Relaxed crystal structures

BiOBr (P4/nmm), relaxed in PBE:
{"group": "P4/nmm", "origin": 2, "cell": {"a": 3.948, "c": 9.457}, "sites": [["O", "2a", 0.75, 0.25, 0], ["Bi", "2c", 0.25, 0.25, 0.1339], ["Br", "2c", 0.25, 0.25, 0.6953]]}

BiBr3 (P213), relaxed in PBE:
{"group": "P2_13", "cell": {"a": 8.639}, "sites": [["Bi", "4a", -0.1155, -0.1155, -0.1155], ["Br", "12b", 0.239, -0.1262, 1.0096]]}

BiSBr (Pnma), relaxed in PBE:
{"group": "Pnma", "cell": {"a": 8.176, "b": 4.067, "c": 11.564}, "sites": [["Bi", "4c", 0.1088, 0.25, 0.1249], ["S", "4c", 0.8195, 0.25, 0.0272], ["Br", "4c", 0.5486, 0.25, 0.7869]]}

BiOBr (Pnma), relaxed in PBE:
{"group": "Pnma", "cell": {"a": 7.493, "b": 3.959, "c": 9.408}, "sites": [["Bi", "4c", 0.1727, 0.25, 0.0751], ["O", "4c", 0.8867, 0.25, 0.0347], ["Br", "4c", 0.4457, 0.25, 0.8277]]}

BiOBr (R-3m), no spin, relaxed in PBE:
{"group": "R-3m", "cell": {"a": 4.04, "c": 32.947}, "sites": [["Bi", "6c", 0, 0, 0.3789], ["O", "6c", 0, 0, 0.3081], ["Br", "6c", 0, 0, 0.1055]]}

BiOBr (C2/m), relaxed in PBE:
{"group": "C2/m", "cell": {"a": 17.915, "b": 3.948, "c": 9.85, "beta": 124.08}, "sites": [["Bi", "4i", 0.4617, 0, 0.2454], ["Bi", "4i", 0.799, 0, 0.8959], ["O", "4i", 0.9378, 0, 0.1142], ["O", "4i", 0.315, 0, 0.0369], ["Br", "4i", 0.8777, 0, 0.3901], ["Br", "4i", 0.3694, 0, 0.7474]]}

Bi2Br3F3 (C2/m), relaxed in PBE:
{"group": "C2/m", "cell": {"a": 7.291, "b": 12.635, "c": 9.277, "beta": 105.22}, "sites": [["Bi", "2a", 0, 0, 0], ["Bi", "4g", 0, 0.3343, 0], ["Bi", "2d", 0, 0.5, 0.5], ["F", "4i", 0.3467, 0, 0.0378], ["F", "8j", 0.3454, 0.3337, 0.0373], ["Br", "4i", 0.1075, 0, 0.3239], ["Br", "8j", 0.1087, 0.3336, 0.3239]]}

Bi2Br3F3 (P1), no spin, relaxed in PBE:
{"group": "P1", "cell": {"a": 7.406, "b": 7.325, "c": 9.27, "alpha": 82.2, "beta": 105.56, "gamma": 119.46}, "sites": [["Bi", "1a", 0, 0, 0], ["Bi", "1a", 0.3341, 0.67, 0.0001], ["Bi", "1a", 0.6656, 0.3318, 1.0018], ["Bi", "1a", 0.5037, 0.0029, 0.5], ["F", "1a", 0.3803, 0.0204, 0.0344], ["F", "1a", 0.7181, 0.6876, 0.035], ["F", "1a", 0.0474, 0.3551, 0.03], ["F", "1a", 0.6925, 1.0218, 0.9724], ["F", "1a", 0.3618, 0.3581, 0.9676], ["F", "1a", 0.0279, 0.693, 0.9638], ["Br", "1a", 0.1148, 1.0062, 0.3232], ["Br", "1a", 0.4417, 0.6692, 0.3246], ["Br", "1a", 0.775, 0.3352, 0.3259], ["Br", "1a", 0.8879, -0.0023, 0.674], ["Br", "1a", 0.5564, 0.3301, 0.677], ["Br", "1a", 0.2332, 0.6733, 0.6751]]}

Bi5Br9F6 (P3), relaxed in PBE:
{"group": "P3", "cell": {"a": 7.282, "c": 12.181}, "sites": [["Bi", "3d", 0.3337, -0.0006, 0], ["Bi", "1b", "1/3", "2/3", 0.3677], ["Bi", "1c", "2/3", "1/3", 0.6328], ["F", "1a", 0, 0, 0.0277], ["F", "1b", "1/3", "2/3", 0.027], ["F", "1c", "2/3", "1/3", 0.0276], ["F", "3d", 0.666, -0.0015, 0.9725], ["Br", "3d", 0.3314, -0.002, 0.2384], ["Br", "3d", 0.6682, 0.0006, 0.5003], ["Br", "3d", 0.3319, 0.0002, 0.7621]]}

Bi2Br3F3 (P21), no spin, relaxed in PBE:
{"group": "P2_1", "cell": {"a": 13.094, "b": 3.901, "c": 9.715, "beta": 116.85}, "sites": [["Bi", "2a", 0.8084, 0.2967, 0.8721], ["Bi", "2a", 0.6549, 0.75, 0.1015], ["F", "2a", 0.8061, 0.7938, 0.0279], ["F", "2a", 0.6555, 0.3032, 0.9453], ["F", "2a", 0.5342, 0.3108, 0.1126], ["Br", "2a", 0.6569, 0.7961, 0.652], ["Br", "2a", 0.9611, 0.7939, 0.8151], ["Br", "2a", 0.7982, 0.2901, 0.3319]]}

Bi5Br9F6 (P31m), relaxed in PBE:
{"group": "P31m", "cell": {"a": 7.31, "c": 12.546}, "sites": [["Bi", "3c", 0.3327, 0, 0], ["Bi", "1a", 0, 0, 0.3476], ["Bi", "1a", 0, 0, 0.6504], ["F", "1a", 0, 0, 0.0289], ["F", "2b", "1/3", "2/3", 0.0238], ["F", "3c", 0.6681, 0, 0.9746], ["Br", "3c", 0.3433, 0, 0.2306], ["Br", "3c", 0.7, 0, 0.4987], ["Br", "3c", 0.3416, 0, 0.7686]]}
